Relaxed surfaces of Sr2HfSe4 (Pbam)

Miller indices refer to the conventional cell with roughly a = 7.8 Å, b = 12.4 Å, c = 4.2 Å. A slab's termination, or an adsorbate's site, needn't be the most stable one. Unless it was free, the lattice is the bulk crystal's, which may come from another functional.

A (201) slab (8 Hf, 32 Se and 16 Sr atoms), relaxed in r2SCAN+rVV10 with the first 28 atoms held:
56
Lattice="11.2601 0 0 0 12.3545 0 0 0 25.5866" pbc="T T F"
Sr 0.025 2.229 10.506
Sr 5.655 3.948 10.506
Se 3.028 2.457 10.71
Se 8.658 3.72 10.71
Se 6.334 0.631 11.242
Se 0.704 5.547 11.242
Hf 3.656 0 11.39
Hf 9.286 6.177 11.39
Se 6.608 6.808 11.539
Se 0.978 11.724 11.539
Se 9.914 8.635 12.071
Se 4.284 9.897 12.071
Sr 1.657 8.407 12.275
Sr 7.287 10.125 12.275
Sr 8.244 2.229 13.312
Sr 2.614 3.948 13.312
Se 11.247 2.457 13.516
Se 5.617 3.72 13.516
Se 3.293 0.631 14.048
Se 8.923 5.547 14.048
Hf 0.615 0 14.196
Hf 6.245 6.177 14.196
Se 3.567 6.808 14.345
Se 9.197 11.724 14.345
Se 6.873 8.635 14.877
Se 1.243 9.897 14.877
Sr 9.876 8.407 15.081
Sr 4.246 10.125 15.081
Se 6.219 2.374 7.58
Se 0.589 3.803 7.58
Sr 3.276 2.479 7.766
Sr 8.906 3.698 7.766
Se 9.314 0.596 8.669
Se 3.684 5.581 8.669
Hf 6.748 0.101 8.82
Hf 1.117 6.076 8.82
Se 9.662 6.686 8.772
Se 4.032 11.846 8.772
Se 1.62 8.6 8.925
Se 7.25 9.932 8.925
Sr 4.627 8.529 9.309
Sr 10.257 10.003 9.309
Sr 5.274 2.352 16.277
Sr 10.904 3.825 16.277
Se 8.281 2.423 16.661
Se 2.651 3.754 16.661
Se 0.239 0.508 16.815
Se 5.869 5.669 16.815
Hf 3.153 6.278 16.767
Hf 8.784 12.253 16.767
Se 0.587 6.774 16.918
Se 6.217 11.758 16.918
Sr 6.625 8.657 17.82
Sr 0.994 9.875 17.82
Se 3.682 8.551 18.006
Se 9.312 9.98 18.006

A (111) slab (6 Hf, 24 Se and 12 Sr atoms), relaxed in r2SCAN+rVV10 with the first 14 atoms held:
42
Lattice="8.6844 0 0 1.9718 12.8791 0 0 0 24.6661" pbc="T T F"
Se 8.269 1.638 11.216
Se 2.885 3.55 11.19
Sr 9.449 8.266 11.381
Se 8.213 11.199 11.546
Sr 5.361 1.637 12.026
Se 6.541 7.828 12.062
Hf 9.083 3.87 12.333
Hf 5.727 10.31 12.333
Sr 4.12 6.104 12.64
Se 4.912 12.792 12.604
Se 3.24 9.421 13.12
Sr 2.005 12.353 13.285
Se 6.597 4.191 13.476
Se 1.213 6.103 13.451
Se 1.512 3.031 7.482
Sr 2.655 9.668 8.002
Se 4.934 4.676 8.088
Se 8.418 9.039 8.204
Se 10.166 12.33 8.244
Sr 7.352 2.778 8.481
Se 4.927 0.906 8.895
Hf 2.547 4.748 8.985
Sr 6.158 7.224 9.141
Hf 7.879 11.442 9.061
Sr 2.039 0.72 9.597
Se 5.22 10.469 9.638
Se 3.084 7.272 9.728
Se 8.592 5.278 10.08
Se 0.889 2.462 14.586
Se 6.397 0.468 14.938
Se 6.233 10.151 15.028
Sr 7.443 7.021 15.069
Sr 3.323 0.516 15.525
Hf 3.574 9.178 15.605
Hf 6.934 2.993 15.681
Se 4.554 6.835 15.771
Sr 2.129 4.963 16.185
Se 1.287 8.29 16.422
Se 3.035 11.58 16.462
Se 4.547 3.065 16.578
Sr 8.798 10.952 16.664
Se 7.97 4.709 17.184

A (001) slab (6 Hf, 24 Se and 12 Sr atoms), relaxed in r2SCAN+rVV10 with the first 20 atoms held:
42
Lattice="7.635 0 0 0 12.3545 0 0 0 27.8144" pbc="T T F"
Hf 0 0 11.838
Se 6.709 2.457 11.838
Se 2.891 3.72 11.838
Hf 3.818 6.177 11.838
Se 4.744 8.635 11.838
Se 0.926 9.897 11.838
Se 1.706 0.631 13.907
Sr 4.523 2.229 13.907
Sr 0.705 3.948 13.907
Se 5.524 5.547 13.907
Se 2.111 6.808 13.907
Sr 6.93 8.407 13.907
Sr 3.112 10.125 13.907
Se 5.929 11.724 13.907
Hf 0 0 15.976
Se 6.709 2.457 15.976
Se 2.891 3.72 15.976
Hf 3.818 6.177 15.976
Se 4.744 8.635 15.976
Se 0.926 9.897 15.976
Se 3.118 3.957 7.421
Se 4.517 8.397 7.421
Hf 3.818 6.177 8.329
Sr 0.892 3.661 9.634
Sr 6.743 8.694 9.634
Sr 4.463 2.127 9.716
Sr 3.172 10.227 9.716
Se 1.798 0.646 9.945
Se 5.697 5.559 9.925
Se 1.938 6.796 9.925
Se 5.837 11.709 9.945
Se 1.879 0.619 17.889
Se 5.616 5.531 17.87
Se 2.019 6.823 17.87
Se 5.756 11.736 17.889
Sr 0.645 4.05 18.098
Sr 6.99 8.305 18.098
Sr 4.709 2.517 18.181
Sr 2.926 9.838 18.181
Hf 0 0 19.485
Se 6.935 2.22 20.393
Se 0.7 10.135 20.393

A (121) slab (8 Hf, 32 Se and 16 Sr atoms), relaxed in r2SCAN+rVV10 with the first 21 atoms held:
56
Lattice="8.6844 0 0 3.9437 14.338 0 0 0 28.866" pbc="T T F"
Sr 3.976 11.473 12.316
Hf 9.083 1.63 12.462
Sr 9.449 6.126 12.609
Se 6.541 5.535 13.163
Sr 4.12 3.722 13.304
Se 8.213 8.93 13.483
Se 6.597 1.663 13.649
Hf 5.727 7.876 14.03
Se 10.24 12.228 13.97
Se 1.213 3.524 14.09
Se 4.857 14.089 14.41
Se 3.24 6.822 14.576
Sr 7.333 12.03 14.755
Se 4.912 10.217 14.896
Sr 10.689 9.626 15.451
Hf 11.055 14.122 15.597
Sr 7.477 4.279 15.744
Se 4.569 3.688 16.298
Sr 2.149 1.875 16.439
Se 6.241 7.084 16.618
Se 8.568 14.155 16.784
Se 1.997 1.705 7.671
Sr 7.851 1.784 8.516
Se 5.966 10.315 8.775
Sr 6.117 13.277 9.221
Se 5.258 2.829 9.27
Sr 2.763 8.525 9.58
Hf 2.75 3.047 9.704
Se 8.575 7.493 9.881
Sr 6.187 5.687 10.225
Se 9.933 10.945 10.343
Se 3.151 5.497 10.531
Se 8.852 3.553 10.626
Se 12.257 14.104 10.626
Hf 7.557 9.754 10.769
Se 2.93 1.324 11.604
Se 5.079 8.552 11.586
Sr 9.429 13.839 11.615
Se 6.899 12.135 11.829
Hf 3.851 6.144 17.114
Se 7.865 1.658 17.314
Se 10.013 5.049 17.301
Se 8.348 10.196 17.333
Se 11.517 12.194 17.391
Sr 5.305 10.107 17.882
Se 2.905 8.32 18.153
Hf 8.87 12.448 18.631
Sr 8.747 7.464 18.719
Sr 5.278 2.171 18.984
Sr 4.057 14.03 19.514
Se 2.276 1.879 19.623
Se 4.392 5.228 19.618
Se 6.52 12.307 19.574
Hf 2.008 4.376 19.668
Se 9.912 13.831 20.474
Se 8.962 5.481 20.987
